Relaxed structures: Pm-3m LaPd3(100) on P63/mmc AuSn(10-11)

5 cells of LaPd3(100) on 3 of AuSn(10-11), with [02-1] along [1-10-1]; the film is strained by +1.7% and −1.7% in the plane and +0.1% along its normal. The learned potential PET-MAD placed the film on the substrate, for up to three pairs of terminations. DFT then relaxed up to 6 Å on each side of the interface, with the rest of the substrate held and the rest of the film rigid, and the same atoms of each slab alone.

The interface (24 Au, 15 La, 45 Pd and 24 Sn atoms), relaxed in r2SCAN+rVV10:
108
Lattice="-6.5014 -6.7296 0 6.5014 -6.7296 0 0 0 36" pbc="T T F"
Au -4.337 -8.034 6.558
Au -0.002 -8.034 6.558
Au 4.332 -8.034 6.558
Sn -4.335 -5.537 7.352
Sn 0 -5.537 7.352
Sn 4.334 -5.537 7.352
Au 0 -10.588 7.667
Au -2.167 -3.858 7.667
Au 2.168 -3.858 7.667
Sn -2.168 -8.804 8.002
Sn 2.166 -8.804 8.002
Sn -0.001 -2.074 8.002
Au -0.004 -12.919 9.255
Au -2.171 -6.189 9.255
Au 2.163 -6.189 9.255
Sn 0.001 -10.412 10.583
Sn -2.166 -3.682 10.583
Sn 2.168 -3.682 10.583
Au -2.167 -8.571 10.8
Au 2.167 -8.571 10.8
Au 0 -1.841 10.8
Sn -4.335 -6.712 11.033
Sn -0.001 -6.712 11.033
Sn 4.333 -6.712 11.033
Au -2.167 -10.917 12.356
Au 2.167 -10.917 12.356
Au 0 -4.187 12.356
Sn -2.166 -8.357 13.618
Sn 0.122 -1.607 13.56
Sn 2.048 -8.396 13.73
Au 4.603 -6.396 13.918
Au -4.327 -6.485 14.023
Sn 2.117 -4.986 13.963
Sn -2.141 -4.665 14.098
Sn 0.077 -11.148 14.284
Au -0.113 -6.711 14.32
Au 2.215 -2.522 15.139
Au 4.415 -8.794 15.151
Au 0.256 -9.218 16.335
Au 5.457 -6.541 16.665
Au 1.665 -5.182 16.687
Au -2.356 -4.151 16.853
Sn 1.478 -11.848 17.036
Sn -2.196 -10.734 17.003
Sn 2.714 -7.861 17.124
Sn -0.805 -6.558 17.066
Sn 0.128 -2.612 17.093
Sn -3.559 -7.834 17.265
Pd -1.499 -8.682 18.721
Pd -5.695 -7.243 18.742
Pd 2.147 -9.914 18.795
Pd 3.521 -5.902 18.839
Pd -0.316 -4.588 18.849
Pd 2.265 -3.265 18.834
Pd -1.772 -1.844 18.827
Pd -0.379 -11.331 18.928
Pd -2.962 -5.851 18.913
Pd 0.934 -7.262 18.966
La -3.615 -7.949 20.94
Pd 0.272 -2.541 20.929
Pd -2.316 -10.623 20.978
La 0.283 -9.297 21.005
Pd 2.868 -7.934 21.009
Pd -1.026 -6.584 20.994
La 5.461 -6.596 20.974
Pd -4.923 -5.257 20.987
La 1.589 -5.234 20.989
La -2.334 -3.866 20.957
Pd -5.571 -7.267 23.043
Pd -2.973 -5.918 23.049
Pd -0.376 -4.562 23.049
Pd 2.219 -3.213 23.049
Pd -0.374 -11.309 23.061
Pd 2.23 -9.963 23.064
Pd -1.68 -8.607 23.056
Pd 0.92 -7.257 23.064
Pd 3.529 -5.91 23.06
Pd -1.66 -1.882 23.054
Pd -2.323 -10.626 25.144
La 0.275 -9.281 25.128
La -3.626 -7.935 25.128
Pd 2.878 -7.934 25.144
Pd -1.022 -6.588 25.144
La 5.477 -6.589 25.128
Pd -4.923 -5.242 25.144
La 1.576 -5.243 25.128
La -2.325 -3.897 25.128
Pd 0.278 -2.55 25.144
Pd -0.369 -11.3 27.249
Pd 0.932 -7.263 27.249
Pd -2.969 -5.917 27.249
Pd 2.232 -3.225 27.249
Pd -1.669 -1.879 27.249
Pd 2.23 -9.953 27.268
Pd -1.671 -8.607 27.268
Pd -5.572 -7.261 27.268
Pd 3.53 -5.915 27.268
Pd -0.37 -4.569 27.268
Pd -2.32 -10.625 29.081
Pd 2.881 -7.934 29.081
Pd -1.02 -6.588 29.081
Pd -4.921 -5.242 29.081
Pd 0.28 -2.55 29.081
La 0.278 -9.275 29.465
La -3.623 -7.929 29.465
La 5.479 -6.583 29.465
La 1.578 -5.237 29.465
La -2.323 -3.891 29.465

The strained slab of Pm-3m LaPd3(100) alone (15 La and 45 Pd atoms), relaxed in r2SCAN+rVV10:
60
Lattice="-6.5014 -6.7296 0 6.5014 -6.7296 0 0 0 24" pbc="T T F"
Pd -0.382 -11.301 6.777
Pd 2.218 -9.957 6.763
Pd -1.678 -8.612 6.761
Pd -5.583 -7.263 6.761
Pd 0.921 -7.263 6.776
Pd -2.983 -5.918 6.773
Pd 3.521 -5.921 6.765
Pd -0.38 -4.577 6.762
Pd 2.221 -3.229 6.775
Pd -1.682 -1.878 6.775
La 0.273 -9.284 8.69
La -3.627 -7.938 8.681
La 5.474 -6.592 8.689
La 1.573 -5.247 8.689
La -2.327 -3.9 8.683
Pd -2.328 -10.63 8.797
Pd 2.872 -7.938 8.796
Pd -1.029 -6.592 8.794
Pd -4.928 -5.245 8.796
Pd 0.272 -2.555 8.794
Pd 2.226 -9.958 10.849
Pd -1.678 -8.61 10.849
Pd -5.576 -7.266 10.849
Pd -0.376 -4.573 10.849
Pd -0.374 -11.303 10.854
Pd 0.924 -7.265 10.854
Pd -2.975 -5.92 10.853
Pd 3.525 -5.92 10.851
Pd 2.225 -3.227 10.852
Pd -1.675 -1.883 10.852
Pd -2.324 -10.63 12.918
La 0.275 -9.285 12.902
La -3.626 -7.939 12.902
Pd 2.878 -7.938 12.918
Pd -1.023 -6.592 12.918
La 5.476 -6.593 12.902
Pd -4.924 -5.246 12.918
La 1.575 -5.247 12.902
La -2.326 -3.901 12.902
Pd 0.277 -2.554 12.918
Pd -0.37 -11.305 15.023
Pd 2.229 -9.957 15.042
Pd -1.672 -8.611 15.042
Pd -5.572 -7.265 15.042
Pd 0.931 -7.267 15.023
Pd -2.97 -5.921 15.023
Pd 3.53 -5.919 15.042
Pd -0.371 -4.574 15.042
Pd 2.231 -3.229 15.023
Pd -1.67 -1.883 15.023
Pd -2.321 -10.63 16.854
Pd 2.88 -7.938 16.854
Pd -1.021 -6.592 16.854
Pd -4.922 -5.246 16.854
Pd 0.279 -2.554 16.854
La 0.277 -9.279 17.239
La -3.624 -7.933 17.239
La 5.478 -6.587 17.239
La 1.577 -5.241 17.239
La -2.324 -3.895 17.239

The interface (24 Au, 15 La, 45 Pd and 24 Sn atoms), relaxed in r2SCAN+rVV10:
108
Lattice="-6.5014 -6.7296 0 6.5014 -6.7296 0 0 0 35.84" pbc="T T F"
Sn -4.331 -5.435 6.541
Sn 0.004 -5.435 6.541
Sn 4.338 -5.435 6.541
Au 0.009 -10.283 6.848
Au -2.158 -3.554 6.848
Au 2.176 -3.554 6.848
Sn -2.158 -8.651 6.919
Sn 2.177 -8.651 6.919
Sn 0.009 -1.921 6.919
Au 0.001 -12.888 8.266
Au -2.167 -6.159 8.266
Au 2.168 -6.159 8.266
Sn 0.002 -10.399 9.646
Sn -2.165 -3.669 9.646
Sn 2.17 -3.669 9.646
Au -2.166 -8.562 9.829
Au 2.168 -8.562 9.829
Au 0.001 -1.832 9.829
Sn -4.332 -6.694 10.04
Sn 0.002 -6.694 10.04
Sn 4.337 -6.694 10.04
Au -2.167 -10.917 11.414
Au 2.167 -10.917 11.414
Au 0 -4.187 11.414
Sn 2.158 -8.344 12.635
Sn -2.196 -8.434 12.747
Au -0.031 -6.61 12.848
Au -4.343 -6.581 12.926
Au 4.378 -6.568 12.95
Sn 0.052 -1.776 12.965
Sn 2.179 -4.676 13.099
Sn -2.185 -4.722 13.199
Sn 0.02 -11.534 13.31
Au 0.037 -9.029 14.362
Au 4.095 -8.893 14.469
Au -4.077 -8.593 14.781
Sn 0.012 -6.171 15.594
Au 2.067 -4.46 15.73
Au -2.106 -4.606 15.979
Au -0.041 -2.348 16.013
Sn 5.017 -6.735 16.134
Au 0.113 -11.304 16.158
Sn 2.268 -9.607 16.463
Sn -4.104 -6.422 16.647
Sn -2.689 -9.621 17.049
Au -0.318 -8.357 17.022
Au 2.413 -6.864 17.089
Pd 4.315 -8.609 18.241
Sn -0.41 -3.788 18.368
Pd 1.506 -1.71 18.355
Pd 2.173 -4.433 18.501
Pd 0.729 -12.536 18.638
Pd -2.403 -7.35 18.634
Pd 4.525 -5.827 18.572
Pd -3.212 -4.551 18.645
Pd 0.165 -6.34 18.802
Pd -0.826 -10.167 18.936
Pd 1.609 -8.868 18.97
La -0.364 -1.237 20.647
La -2.96 -9.459 20.711
La 2.428 -6.704 20.654
Pd -4.215 -6.787 20.82
La 1.098 -10.818 20.949
Pd 3.66 -9.452 20.924
La -1.624 -5.492 20.935
Pd 0.915 -4.052 20.946
Pd -0.287 -8.128 20.957
Pd 4.973 -5.325 21.159
Pd 1.701 -8.733 22.937
Pd -2.285 -7.457 22.943
Pd 4.271 -7.431 22.919
Pd 0.389 -6.102 22.926
Pd 2.91 -4.712 22.927
Pd -0.943 -3.354 22.931
Pd 1.627 -2.046 22.866
Pd 0.42 -12.865 22.969
Pd -0.948 -10.051 22.984
Pd -3.517 -4.742 22.99
La 1.015 -10.788 25.008
La -2.886 -9.442 25.008
Pd 3.618 -9.441 25.023
Pd -0.283 -8.095 25.023
Pd -4.184 -6.749 25.023
La 2.315 -6.75 25.008
La -1.586 -5.404 25.008
Pd 4.918 -5.403 25.023
Pd 1.017 -4.057 25.023
La -0.286 -1.366 25.008
Pd 0.371 -12.807 27.129
Pd -0.931 -10.114 27.148
Pd 1.671 -8.77 27.129
Pd -2.23 -7.424 27.129
Pd 4.27 -7.422 27.148
Pd 0.369 -6.076 27.148
Pd -3.532 -4.73 27.148
Pd 2.971 -4.732 27.129
Pd -0.93 -3.386 27.129
Pd 1.669 -2.039 27.148
Pd 3.62 -9.441 28.96
Pd -0.281 -8.095 28.96
Pd -4.182 -6.749 28.96
Pd 4.921 -5.403 28.96
Pd 1.02 -4.057 28.96
La 1.017 -10.782 29.345
La -2.884 -9.436 29.345
La 2.317 -6.744 29.345
La -1.584 -5.398 29.345
La -0.283 -1.36 29.345

The interface (24 Au, 15 La, 45 Pd and 24 Sn atoms), relaxed in r2SCAN+rVV10:
108
Lattice="-6.5014 -6.7296 0 6.5014 -6.7296 0 0 0 38.4" pbc="T T F"
Sn -4.331 -5.435 7.646
Sn 0.004 -5.435 7.646
Sn 4.338 -5.435 7.646
Au 0.009 -10.283 7.953
Sn -2.158 -8.651 8.024
Sn 2.177 -8.651 8.024
Au -2.158 -3.554 7.953
Au 2.176 -3.554 7.953
Sn 0.009 -1.921 8.024
Au 0.001 -12.888 9.371
Au -2.167 -6.159 9.371
Au 2.168 -6.159 9.371
Sn 0.002 -10.399 10.751
Sn -2.165 -3.669 10.751
Sn 2.17 -3.669 10.751
Au -2.166 -8.562 10.935
Au 2.168 -8.562 10.935
Au 0.001 -1.832 10.935
Sn -4.332 -6.694 11.145
Sn 0.002 -6.694 11.145
Sn 4.337 -6.694 11.145
Au -2.167 -10.917 12.519
Au 2.167 -10.917 12.519
Au 0 -4.187 12.519
Sn 0.042 -1.672 13.838
Sn -2.137 -8.422 13.857
Sn 2.13 -8.436 13.894
Au 0.011 -6.598 14.009
Au 4.375 -6.616 13.989
Au -4.312 -6.531 14.029
Sn -0.007 -11.365 14.291
Sn 2.203 -4.725 14.311
Sn -2.157 -4.696 14.37
Au 4.259 -8.997 15.627
Au -4.28 -8.867 15.641
Au -0.018 -8.765 15.868
Sn -0.105 -6.012 16.743
Sn 4.347 -6.407 16.783
Sn -4.393 -6.176 16.786
Au -0.222 -11.262 17.068
Au 2.129 -4.455 17.25
Sn -0.108 -2.693 17.259
Sn -2.3 -9.442 17.64
Au -2.401 -4.189 17.788
Sn 1.676 -9.683 18.159
Au 2.118 -7.031 18.167
Au -2.1 -6.885 18.317
Au 0.07 -0.285 18.481
La 4.09 -8.576 20.213
La 1.359 -3.189 20.249
La -1.276 -11.353 20.271
La 0.061 -7.283 20.433
La -4.026 -5.816 20.376
Pd -1.282 -4.596 20.442
Pd -2.572 -8.619 20.461
Pd 2.652 -5.888 20.614
Pd 1.311 -9.912 20.787
Pd 0.035 -0.532 21.116
Pd 3.276 -3.876 22.446
Pd -0.721 -9.251 22.529
Pd -4.352 -8.008 22.544
Pd 2.025 -7.904 22.533
Pd -1.933 -6.548 22.468
Pd 0.671 -5.225 22.477
Pd -3.171 -3.892 22.513
Pd -0.631 -2.725 22.508
Pd 0.643 -11.836 22.618
Pd 4.462 -6.506 22.591
Pd 0.034 -0.537 24.504
Pd 1.33 -9.915 24.604
La 3.939 -8.6 24.629
La 0.023 -7.244 24.61
La -3.872 -5.906 24.625
Pd 2.597 -5.894 24.634
Pd -1.271 -4.58 24.628
La 1.333 -3.217 24.618
La -1.298 -11.274 24.657
Pd -2.565 -8.587 24.655
Pd 0.675 -11.959 26.675
Pd -0.626 -9.267 26.674
Pd -4.527 -7.921 26.674
Pd 1.975 -7.921 26.675
Pd -1.926 -6.575 26.675
Pd 4.575 -6.575 26.674
Pd 0.675 -5.229 26.674
Pd -3.226 -3.883 26.674
Pd 3.275 -3.884 26.675
Pd -0.626 -2.538 26.675
Pd 1.323 -9.938 28.732
Pd -2.578 -8.593 28.732
Pd 2.623 -5.901 28.732
Pd -1.278 -4.555 28.732
Pd 0.023 -0.517 28.732
La -1.275 -11.284 28.836
La 3.926 -8.592 28.836
La 0.025 -7.247 28.836
La -3.876 -5.901 28.836
La 1.325 -3.209 28.836
Pd 0.67 -11.961 30.761
Pd -0.631 -9.264 30.75
Pd -4.532 -7.918 30.75
Pd 1.971 -7.923 30.761
Pd -1.93 -6.577 30.761
Pd 4.57 -6.572 30.75
Pd 0.669 -5.226 30.75
Pd -3.232 -3.881 30.75
Pd 3.271 -3.885 30.761
Pd -0.63 -2.539 30.761

The strained slab of Pm-3m LaPd3(100) alone (15 La and 45 Pd atoms), relaxed in r2SCAN+rVV10:
60
Lattice="-6.5014 -6.7296 0 6.5014 -6.7296 0 0 0 24" pbc="T T F"
La -1.286 -11.3 6.807
La 3.916 -8.608 6.807
La 0.015 -7.262 6.807
La -3.886 -5.916 6.807
La 1.315 -3.224 6.807
Pd 1.316 -9.956 7.169
Pd -2.585 -8.61 7.169
Pd 2.617 -5.918 7.169
Pd -1.284 -4.572 7.169
Pd 0.016 -0.534 7.169
Pd 0.666 -11.975 8.983
Pd -0.634 -9.283 9
Pd -4.535 -7.937 9
Pd 1.966 -7.937 8.983
Pd -1.935 -6.591 8.983
Pd 4.567 -6.591 9
Pd 0.666 -5.245 9
Pd -3.235 -3.899 9
Pd 3.266 -3.899 8.983
Pd -0.634 -2.553 8.983
La -1.284 -11.302 11.11
Pd 1.316 -9.956 11.08
Pd -2.585 -8.61 11.08
La 3.917 -8.61 11.11
La 0.016 -7.264 11.11
La -3.885 -5.918 11.11
Pd 2.617 -5.918 11.08
Pd -1.284 -4.572 11.08
La 1.316 -3.226 11.11
Pd 0.016 -0.534 11.08
Pd -0.634 -9.282 13.15
Pd -4.535 -7.936 13.15
Pd 4.567 -6.59 13.15
Pd 0.666 -5.245 13.15
Pd -3.234 -3.899 13.15
Pd 0.666 -11.975 13.151
Pd 1.967 -7.937 13.151
Pd -1.934 -6.591 13.151
Pd 3.267 -3.899 13.151
Pd -0.634 -2.553 13.151
Pd 1.315 -9.954 15.208
Pd -2.586 -8.608 15.208
Pd 2.615 -5.917 15.208
Pd -1.286 -4.571 15.208
Pd 0.014 -0.533 15.208
La -1.283 -11.3 15.312
La 3.918 -8.608 15.312
La 0.017 -7.262 15.312
La -3.884 -5.916 15.312
La 1.317 -3.224 15.312
Pd 0.662 -11.976 17.236
Pd -0.639 -9.28 17.226
Pd -4.54 -7.934 17.226
Pd 1.963 -7.939 17.236
Pd -1.938 -6.593 17.236
Pd 4.562 -6.588 17.226
Pd 0.661 -5.242 17.226
Pd -3.24 -3.896 17.226
Pd 3.263 -3.901 17.236
Pd -0.638 -2.555 17.236
